Relaxed surfaces of SrRuB (P4/nmm)

Miller indices refer to the conventional cell with roughly a = 4.1 Å, c = 8.8 Å. A slab's termination, or an adsorbate's site, needn't be the most stable one. Unless it was free, the lattice is the bulk crystal's, which may come from another functional.

A (001) slab (2 B, 2 Ru and 2 Sr atoms), relaxed in RPBE:
6
Lattice="4.0284 0 0 0 4.0284 0 0 0 20.4042" pbc="T T F"
Sr 1.007 1.007 7.736
B 3.021 3.021 9.57
Ru 3.021 1.007 10.202
Ru 1.007 3.021 10.202
B 1.007 1.007 10.834
Sr 3.021 3.021 12.669

A (001) slab with H added as an adsorbate (4 B, 1 H, 4 Ru and 4 Sr atoms), relaxed in RPBE with the first 8 atoms held:
13
Lattice="4.0284 4.0284 0 -4.0284 4.0284 0 0 0 20.4042" pbc="T T F"
Sr 1.007 1.007 6.486
Sr 1.007 5.036 6.486
B -1.007 3.021 8.32
B 3.021 3.021 8.32
Ru -1.007 1.007 8.952
Ru -3.021 3.021 8.952
Ru 1.007 3.021 8.952
Ru -1.007 5.036 8.952
B 1.007 5.036 9.571
B 1.007 1.007 9.903
H 1.007 1.007 11.267
Sr -1.007 3.021 11.386
Sr 3.021 3.021 11.386

A (001) slab with H added as an adsorbate (4 B, 1 H, 4 Ru and 4 Sr atoms), relaxed in RPBE with the first 8 atoms held:
13
Lattice="4.0284 4.0284 0 -4.0284 4.0284 0 0 0 20.4042" pbc="T T F"
Sr 1.007 1.007 6.486
Sr 1.007 5.036 6.486
B -1.007 3.021 8.32
B 3.021 3.021 8.32
Ru -1.007 1.007 8.952
Ru -3.021 3.021 8.952
Ru 1.007 3.021 8.952
Ru -1.007 5.036 8.952
B -3.019 5.036 9.536
B 1.002 5.036 9.657
Sr -0.974 2.918 11.415
Sr 3.055 3.124 11.415
H 0.068 1.007 12.692

A (001) slab with OH added as an adsorbate (4 B, 1 H, 1 O, 4 Ru and 4 Sr atoms), relaxed in RPBE with the first 8 atoms held:
14
Lattice="4.0284 4.0284 0 -4.0284 4.0284 0 0 0 20.4042" pbc="T T F"
Sr 1.007 1.007 6.486
Sr 1.007 5.036 6.486
B -1.007 3.021 8.32
B 3.021 3.021 8.32
Ru -1.007 1.007 8.952
Ru -3.021 3.021 8.952
Ru 1.007 3.021 8.952
Ru -1.007 5.036 8.952
B 1 1.007 9.575
B 1.014 5.036 9.575
Sr -1.008 3.149 11.413
Sr -1.008 6.922 11.413
O -1.02 5.036 12.964
H -1.02 5.036 13.932

A (001) slab with OH added as an adsorbate (4 B, 1 H, 1 O, 4 Ru and 4 Sr atoms), relaxed in RPBE with the first 8 atoms held:
14
Lattice="4.0284 4.0284 0 -4.0284 4.0284 0 0 0 20.4042" pbc="T T F"
Sr 1.007 1.007 6.486
Sr 1.007 5.036 6.486
B -1.007 3.021 8.32
B 3.021 3.021 8.32
Ru -1.007 1.007 8.952
Ru -3.021 3.021 8.952
Ru 1.007 3.021 8.952
Ru -1.007 5.036 8.952
B 1.01 1.01 9.52
B 1.005 5.033 9.642
Sr -1.039 2.99 11.485
Sr 3.104 3.104 11.491
O 0.663 0.663 12.619
H 0.705 0.705 13.59

A (001) slab with H added as an adsorbate (8 B, 1 H, 8 Ru and 8 Sr atoms), relaxed in RPBE with the first 16 atoms held:
25
Lattice="8.0569 0 0 0 8.0569 0 0 0 20.4042" pbc="T T F"
Sr 1.007 1.007 6.486
Sr 5.036 1.007 6.486
Sr 1.007 5.036 6.486
Sr 5.036 5.036 6.486
B 3.021 3.021 8.32
B 7.05 3.021 8.32
B 3.021 7.05 8.32
B 7.05 7.05 8.32
Ru 3.021 1.007 8.952
Ru 7.05 1.007 8.952
Ru 1.007 3.021 8.952
Ru 5.036 3.021 8.952
Ru 3.021 5.036 8.952
Ru 7.05 5.036 8.952
Ru 1.007 7.05 8.952
Ru 5.036 7.05 8.952
B 1.007 1.007 9.632
B 5.036 1.007 9.555
B 1.007 5.036 9.579
B 5.036 5.036 9.632
Sr 3.112 2.931 11.449
Sr 6.959 2.931 11.449
Sr 3.112 7.141 11.449
Sr 6.959 7.141 11.449
H 5.036 1.007 12.348

A (001) slab with N added as an adsorbate (8 B, 1 N, 8 Ru and 8 Sr atoms), relaxed in RPBE with the first 16 atoms held:
25
Lattice="8.0569 0 0 0 8.0569 0 0 0 20.4042" pbc="T T F"
Sr 1.007 1.007 6.486
Sr 5.036 1.007 6.486
Sr 1.007 5.036 6.486
Sr 5.036 5.036 6.486
B 3.021 3.021 8.32
B 7.05 3.021 8.32
B 3.021 7.05 8.32
B 7.05 7.05 8.32
Ru 3.021 1.007 8.952
Ru 7.05 1.007 8.952
Ru 1.007 3.021 8.952
Ru 5.036 3.021 8.952
Ru 3.021 5.036 8.952
Ru 7.05 5.036 8.952
Ru 1.007 7.05 8.952
Ru 5.036 7.05 8.952
B 5.036 1.007 9.559
B 1.007 5.036 9.559
B 5.036 5.036 9.576
B 1.007 1.007 10.115
Sr 2.877 2.877 11.479
Sr 7.193 2.877 11.479
Sr 2.877 7.193 11.479
Sr 7.194 7.194 11.479
N 1.007 1.007 11.58

A (001) slab (8 B, 8 Ru and 8 Sr atoms), relaxed in RPBE with the first 16 atoms held:
24
Lattice="8.0569 0 0 0 8.0569 0 0 0 20.4042" pbc="T T F"
Sr 1.007 1.007 6.486
Sr 5.036 1.007 6.486
Sr 1.007 5.036 6.486
Sr 5.036 5.036 6.486
B 3.021 3.021 8.32
B 7.05 3.021 8.32
B 3.021 7.05 8.32
B 7.05 7.05 8.32
Ru 3.021 1.007 8.952
Ru 7.05 1.007 8.952
Ru 1.007 3.021 8.952
Ru 5.036 3.021 8.952
Ru 3.021 5.036 8.952
Ru 7.05 5.036 8.952
Ru 1.007 7.05 8.952
Ru 5.036 7.05 8.952
B 1.007 1.007 9.595
B 5.036 1.007 9.593
B 1.007 5.036 9.593
B 5.036 5.036 9.592
Sr 3.02 3.02 11.425
Sr 7.05 3.02 11.425
Sr 3.02 7.05 11.425
Sr 7.051 7.051 11.426

A (001) slab with CO added as an adsorbate (8 B, 1 C, 1 O, 8 Ru and 8 Sr atoms), relaxed in RPBE with the first 16 atoms held:
26
Lattice="8.0569 0 0 0 8.0569 0 0 0 20.4042" pbc="T T F"
Sr 1.007 1.007 6.486
Sr 5.036 1.007 6.486
Sr 1.007 5.036 6.486
Sr 5.036 5.036 6.486
B 3.021 3.021 8.32
B 7.05 3.021 8.32
B 3.021 7.05 8.32
B 7.05 7.05 8.32
Ru 3.021 1.007 8.952
Ru 7.05 1.007 8.952
Ru 1.007 3.021 8.952
Ru 5.036 3.021 8.952
Ru 3.021 5.036 8.952
Ru 7.05 5.036 8.952
Ru 1.007 7.05 8.952
Ru 5.036 7.05 8.952
B 5.036 1.007 9.574
B 1.01 5.036 9.561
B 5.039 5.036 9.582
B 1.015 1.007 10.032
Sr 7.093 2.945 11.438
Sr 7.093 7.126 11.438
Sr 3.008 2.957 11.457
Sr 3.008 7.114 11.457
C 0.929 1.007 11.662
O 1.975 1.007 12.527
